Computed properties of Hg4SeSPo2 (I-4)

This crystal was modelled from Cd2SPo (I-42d; itself a constructed crystal) by replacing 50% of the S by Se in an ordered pattern, then replacing Cd by Hg.

How was it computed?
Structure relaxed by r2SCAN in our DFT code. Relaxed separately: PBEsol (our DFT code), the machine-learned potential PET-MAD-S 1.6+D3(BJ) and LAK (VASP).

Computing times, on virtual CPUs of a shared AMD EPYC server
Method | k-points | One run
r2SCAN (our DFT code) | 5×5×5 | 1.9 min on 1 CPU
r2SCAN (VASP) | 5×5×5 | not given
PBEsol (our DFT code) | 5×5×5 | 88 s on 1 CPU
TASK (VASP) | 5×5×5 | not given
LAK (VASP) | 5×5×5 | not given
sX-LDA (VASP) | 3×3×3 | not given
HSE06 (our DFT code) | 3×3×3 | 84 s on 2 CPUs
PET-MAD-S 1.6+D3(BJ) | n/a | under 1 s on 1 CPU
One run is the wall time to compute the 8-atom cell from scratch, at fixed geometry with those k-points, plus any analysis of its bands, orbitals and charges, which differs between methods. Semilocal runs correct the energies, forces and stresses of HSE06 (our DFT code) for a coarse k-mesh, and a single run's time leaves them out.

The formation energy's elemental references include the S8 molecule.

Where are the atoms?
Tetragonal, I-4 (No. 82), with a = 6.426 Å, c = 12.742 Å
Se 2d (1/2, 0, 1/4)
S 2b (0, 0, 1/2)
Hg 8g (0.243, 0.213, 0.3780)
Po 2c (0, 1/2, 1/4), 2a (0, 0, 0)

What does the calculation predict?
Property | r2SCAN | PBEsol | PET-MAD-S 1.6+D3(BJ) | LAK
Formation energy (eV/atom) | −0.140 | −0.093 | −0.094 | 0.005
Volume per atom (Å³) | 32.88 | 31.98 | 32.21 | 35.38
Bulk modulus (GPa) | n/a | 45 | 45 | n/a
Shear modulus (GPa) | n/a | 12 | 9 | n/a
Debye temperature from elasticity (K) | n/a | 124 | 109 | n/a
Highest TO phonon at Γ (cm⁻¹) | 224 | 230 | 224 | n/a

It has no band gap in r2SCAN.

What is known of its stability?
At 0 K, r2SCAN finds no imaginary vibration at the zone centre, though local-orbital optB88-vdW in the program CP2K finds a vibration that is very soft or unstable.